Relaxed surfaces of Ba2NdAlO5 (P21)

Miller indices refer to the conventional cell with roughly a = 7.4 Å, b = 6.2 Å, c = 7.6 Å, beta = 117.8°. A slab's termination, or an adsorbate's site, needn't be the most stable one. Unless it was free, the lattice is the bulk crystal's, which may come from another functional.

A (10-1) slab (4 Al, 8 Ba, 4 Nd and 20 O atoms), relaxed in r2SCAN+rVV10 with the first 14 atoms held:
36
Lattice="6.1237 0 0 0 7.6076 0 0 0 28.3884" pbc="T T F"
Al 0.082 3.946 12.086
Ba 3.066 1.898 12.508
O 5.963 2.247 12.528
Nd 0.003 7.43 12.51
Ba 3.041 5.622 13.221
O 6.058 5.092 13.421
O 4.509 0.122 14.123
O 1.447 0.268 14.266
O 2.996 2.905 14.968
Ba 6.102 2.375 15.168
Nd 3.064 0.568 15.879
O 2.901 5.751 15.86
Ba 0.004 6.1 15.88
Al 3.144 4.052 16.302
O 0.819 3.886 8.464
O 3.276 6.241 8.825
Ba 5.901 5.957 9.081
O 3.293 1.719 9.396
Nd 2.818 4.032 9.42
Ba 5.933 1.991 9.599
Al 3.019 0.017 9.881
O 1.388 7.581 10.608
O 4.948 4.209 10.847
O 4.23 7.436 11.176
O 1.721 4.075 11.421
O 4.783 3.922 16.968
O 1.168 0.562 17.212
O 1.886 3.789 17.541
O 4.45 0.416 17.78
Al 6.081 0.373 18.508
Ba 2.871 6.007 18.79
Nd 5.88 3.966 18.968
O 0.232 6.278 18.992
Ba 2.839 2.041 19.307
O 0.215 1.757 19.563
O 3.881 4.112 19.924

A (100) slab (8 Al, 16 Ba, 8 Nd and 40 O atoms), relaxed in r2SCAN+rVV10 with the first 32 atoms held:
72
Lattice="6.1237 0 0 0 15.0349 0 0 0 28.7318" pbc="T T F"
Ba 3.066 4.972 12.027
Ba 3.066 12.49 12.027
Al 3.144 1.813 12.222
Al 3.144 9.331 12.222
O 2.996 0.073 12.482
O 2.996 7.591 12.482
O 4.776 2.342 12.632
O 4.776 9.86 12.632
Ba 6.102 7.478 13.038
Ba 6.102 14.996 13.038
O 1.957 2.696 13.188
O 1.957 10.213 13.188
Nd 0.003 3.87 13.785
Nd 0.003 11.387 13.785
O 1.447 5.593 14.342
O 1.447 13.111 14.342
O 4.509 5.395 14.39
O 4.509 12.912 14.39
Nd 3.064 7.119 14.946
Nd 3.064 14.636 14.946
O 5.019 0.775 15.543
O 5.019 8.292 15.543
Ba 3.041 3.51 15.694
Ba 3.041 11.027 15.694
O 1.714 1.128 16.1
O 1.714 8.646 16.1
O 6.058 3.397 16.249
O 6.058 10.915 16.249
Al 0.082 1.657 16.51
Al 0.082 9.175 16.51
Ba 0.004 6.016 16.704
Ba 0.004 13.533 16.704
O 1.64 9.541 8.086
O 4.451 2.043 8.205
Nd 3.129 3.709 8.635
Nd 2.873 11.236 8.606
Ba 3.514 0.019 9.304
O 1.231 4.984 9.272
Ba 2.491 7.548 9.271
O 4.803 12.447 9.316
O 1.632 12.862 9.401
O 4.396 5.283 9.48
Al 5.993 5.746 10.124
Al 0.056 13.252 10.121
Ba 6.11 2.521 10.276
O 0.115 7.478 10.308
Ba 6.037 10.056 10.254
O 5.864 14.964 10.346
O 2.805 2.391 10.531
O 3.023 9.941 10.525
O 6.006 5.016 11.735
O 0.136 12.492 11.718
O 2.944 5.973 16.996
O 3.198 13.531 17.014
O 6.085 1.047 18.207
O 5.867 8.597 18.201
O 3.177 3.51 18.424
O 2.802 11.059 18.385
Ba 2.976 0.932 18.478
Ba 3.048 8.467 18.456
Al 2.931 5.242 18.608
Al 3.117 12.771 18.611
O 1.334 5.706 19.252
O 4.694 13.161 19.331
Ba 0.452 10.969 19.428
O 1.741 13.576 19.415
Ba 5.553 3.44 19.46
O 4.293 6.004 19.46
Nd 0.067 7.28 20.097
Nd 5.935 14.787 20.126
O 1.389 8.945 20.527
O 4.702 1.447 20.646

A (101) slab (6 Al, 12 Ba, 6 Nd and 30 O atoms), relaxed in r2SCAN+rVV10 with the first 18 atoms held:
54
Lattice="6.1237 0 0 0 12.7372 0 0 0 26.4887" pbc="T T F"
O 2.996 7.225 11.702
Ba 6.102 7.409 12.238
Ba 0.004 1.749 12.339
O 5.963 4.766 12.285
Ba 3.066 4.736 12.634
O 2.901 1.719 12.687
Ba 3.041 11.814 12.735
O 6.058 11.998 13.271
O 5.019 9.378 13.988
Nd 3.064 8.064 14.067
O 1.447 6.442 14.316
O 1.714 9.964 14.289
Al 3.144 2.109 14.399
Al 0.082 10.628 14.375
O 4.776 2.773 14.485
O 4.509 6.295 14.458
Nd 0.003 4.674 14.708
O 1.957 3.359 14.787
O 2.641 1.015 8.156
Ba 0.093 0.888 8.445
Ba 0.17 8.454 8.599
O 0.258 11.044 8.566
Ba 2.967 11.332 8.791
O 2.739 8.053 8.903
Ba 3.319 5.608 9.171
O 5.854 6.034 9.704
O 5.005 3.248 10.075
Nd 3.072 1.846 10.211
O 1.742 3.891 10.328
Al 0.075 4.494 10.528
O 1.376 0.24 10.643
Al 3.134 8.58 10.561
O 4.784 9.215 10.559
O 4.469 12.714 10.551
Nd 0.001 11.126 10.934
O 1.991 9.852 10.991
O 3.001 0.83 15.591
Ba 6.044 0.944 16.095
O 5.934 11.017 16.096
Ba 6.102 7.989 16.335
Ba 3.027 11.155 16.427
Ba 3.065 5.143 16.54
O 3.072 7.734 16.547
O 0.122 5.45 17.013
O 4.808 3.109 17.655
Al 0.11 3.989 17.903
Nd 3.029 1.543 17.958
Al 3.057 8.622 18
O 1.505 12.634 17.969
O 4.564 12.667 18.08
O 1.632 3.394 18.303
O 1.569 9.357 18.278
O 4.559 9.264 18.394
Nd 6.08 11.057 18.469

A (001) slab (8 Al, 16 Ba, 8 Nd and 40 O atoms), relaxed in r2SCAN+rVV10 with the first 32 atoms held:
72
Lattice="7.3174 0 0 0 12.2474 0 0 0 28.8384" pbc="T T F"
Ba 1.648 0.021 12.042
Ba 1.648 6.145 12.042
Al 5.509 6.042 12.196
Al 5.509 12.165 12.196
O 4.24 1.105 12.514
O 4.897 4.409 12.467
O 4.24 7.228 12.514
O 4.897 10.533 12.467
Nd 3.158 3.059 13.264
Nd 3.158 9.183 13.264
O 6.732 0.161 13.456
O 6.732 6.285 13.456
Ba 6.887 3.058 13.769
Ba 6.887 9.182 13.769
O 1.902 4.676 14.32
O 1.902 10.8 14.32
O 1.85 1.614 14.518
O 1.85 7.738 14.518
Ba 4.182 6.12 15.069
Ba 4.182 12.243 15.069
O 4.337 3.223 15.383
O 4.337 9.346 15.383
Nd 0.594 6.121 15.574
Nd 0.594 12.245 15.574
O 6.83 4.166 16.324
O 6.83 10.29 16.324
O 6.172 1.347 16.371
O 6.172 7.471 16.371
Al 5.56 2.98 16.643
Al 5.56 9.104 16.643
Ba 2.104 3.083 16.796
Ba 2.104 9.207 16.796
O 5.22 6.017 7.725
O 5.178 0.215 7.775
Ba 0.171 6.676 8.306
Ba 0.14 11.876 8.334
O 0.233 9.274 9.099
O 1.597 1.576 9.349
O 1.587 4.701 9.348
Nd 3.895 5.736 9.3
Nd 3.902 0.564 9.382
O 2.746 7.776 9.674
O 3.903 3.139 9.79
O 2.752 10.74 9.861
Al 2.143 3.136 9.963
Al 1.745 9.239 10.03
Ba 6.381 3.205 10.107
Ba 5.134 9.208 10.135
O 6.045 0.164 10.545
O 6.015 6.152 10.515
O 1.42 3.152 11.637
O 1.326 9.14 11.761
O 2.43 12.208 17.073
O 2.329 6.202 17.204
O 5.025 3.231 18.293
O 5.053 9.206 18.324
Ba 5.941 0.023 18.71
Ba 4.69 6.275 18.719
Al 2.01 0.052 18.804
Al 1.608 6.19 18.88
O 1.003 1.553 18.971
O 7.165 6.196 19.054
O 1.012 10.836 19.161
Nd 7.166 3.617 19.46
O 2.151 4.629 19.493
O 2.167 7.756 19.492
Nd 7.177 8.798 19.536
O 3.521 0.085 19.737
Ba 3.611 2.682 20.507
Ba 3.583 9.734 20.531
O 5.899 3.232 21.065
O 5.858 9.091 21.112

A (101) slab (6 Al, 12 Ba, 6 Nd and 30 O atoms), relaxed in r2SCAN+rVV10 with the first 22 atoms held:
54
Lattice="6.1237 0 0 0 12.7372 0 0 0 26.9109" pbc="T T F"
Ba 6.102 7.409 11.306
Ba 0.004 1.749 11.407
Ba 3.066 4.736 11.702
O 2.901 1.719 11.756
Ba 3.041 11.814 11.803
O 6.058 11.998 12.339
Nd 3.064 8.064 13.135
O 5.019 9.378 13.056
O 1.447 6.442 13.385
O 1.714 9.964 13.357
Al 0.082 10.628 13.444
Al 3.144 2.109 13.467
O 4.509 6.295 13.526
O 4.776 2.773 13.554
Nd 0.003 4.674 13.776
O 1.957 3.359 13.855
O 2.996 0.74 14.572
Ba 6.102 0.923 15.108
Ba 0.004 8.001 15.209
O 5.963 11.018 15.155
Ba 3.066 10.988 15.504
Ba 3.041 5.329 15.605
O 3.102 8.437 8.075
Ba 3.002 11.059 8.051
Ba 3.435 5.975 8.271
O 5.744 5.952 9.096
O 4.528 0.001 9.25
O 1.697 3.728 9.253
Nd 3.07 1.844 9.439
O 4.855 3.253 9.59
O 1.635 12.654 9.595
Al 0.103 4.401 9.706
Al 2.904 8.691 9.786
O 1.366 9.505 10.075
O 4.064 9.977 10.172
Nd 6.024 11.194 10.155
O 3.075 7.236 10.762
O 0.265 4.539 11.479
O 3.327 8.199 15.432
O 0.013 5.501 16.149
O 1.002 2.76 16.739
Nd 2.962 1.543 16.756
O 4.428 3.232 16.836
Al 5.966 4.047 17.125
Al 3.165 8.336 17.205
O 4.697 0.083 17.316
O 1.793 9.484 17.321
Nd 0.008 10.894 17.472
O 1.466 -0.001 17.661
O 4.759 9.009 17.658
O 2.682 6.785 17.815
Ba 0.373 6.762 18.64
O 0.04 4.301 18.836
Ba 6.064 1.678 18.86

A (10-1) slab (6 Al, 12 Ba, 6 Nd and 30 O atoms), relaxed in r2SCAN+rVV10 with the first 24 atoms held:
54
Lattice="6.1237 0 0 0 7.6076 0 0 0 34.754" pbc="T T F"
Ba 3.041 5.622 13.221
O 6.058 5.092 13.421
O 4.509 0.122 14.123
O 1.447 0.268 14.266
O 2.996 2.905 14.968
Ba 6.102 2.375 15.168
Nd 3.064 0.568 15.879
O 2.901 5.751 15.86
Ba 0.004 6.1 15.88
Al 3.144 4.052 16.302
O 4.776 3.986 16.969
O 5.019 0.686 17.19
O 1.957 3.703 17.564
O 1.714 0.403 17.785
Al 0.082 0.337 18.452
Nd 0.003 3.821 18.875
Ba 3.066 5.896 18.874
O 5.963 6.246 18.894
Ba 3.041 2.014 19.586
O 6.058 1.484 19.786
O 4.509 4.121 20.488
O 1.447 4.267 20.631
O 2.996 6.904 21.333
Ba 6.102 6.374 21.533
O 0.741 3.876 8.462
O 3.226 6.234 8.827
Ba 5.842 5.947 9.106
O 3.239 1.711 9.399
Nd 2.749 4.022 9.405
Ba 5.883 1.972 9.598
Al 2.964 0.008 9.884
O 1.335 7.578 10.606
O 4.84 4.181 10.882
O 4.187 7.433 11.177
O 1.642 4.09 11.386
Al 0.009 3.941 12.074
Ba 3.064 1.912 12.482
O 5.967 2.24 12.532
Nd 6.081 7.432 12.534
O 2.905 2.149 22.222
Nd 3.019 4.564 22.22
Ba 0.002 2.477 22.272
Al 3.07 0.448 22.68
O 4.704 0.299 23.368
O 1.125 4.564 23.577
O 1.778 0.208 23.872
O 4.397 4.419 24.148
Al 6.026 4.381 24.87
Ba 2.821 2.417 25.156
Nd 5.811 0.367 25.349
O 0.178 2.678 25.355
Ba 2.78 6.05 25.648
O 0.164 5.762 25.927
O 3.803 0.513 26.292
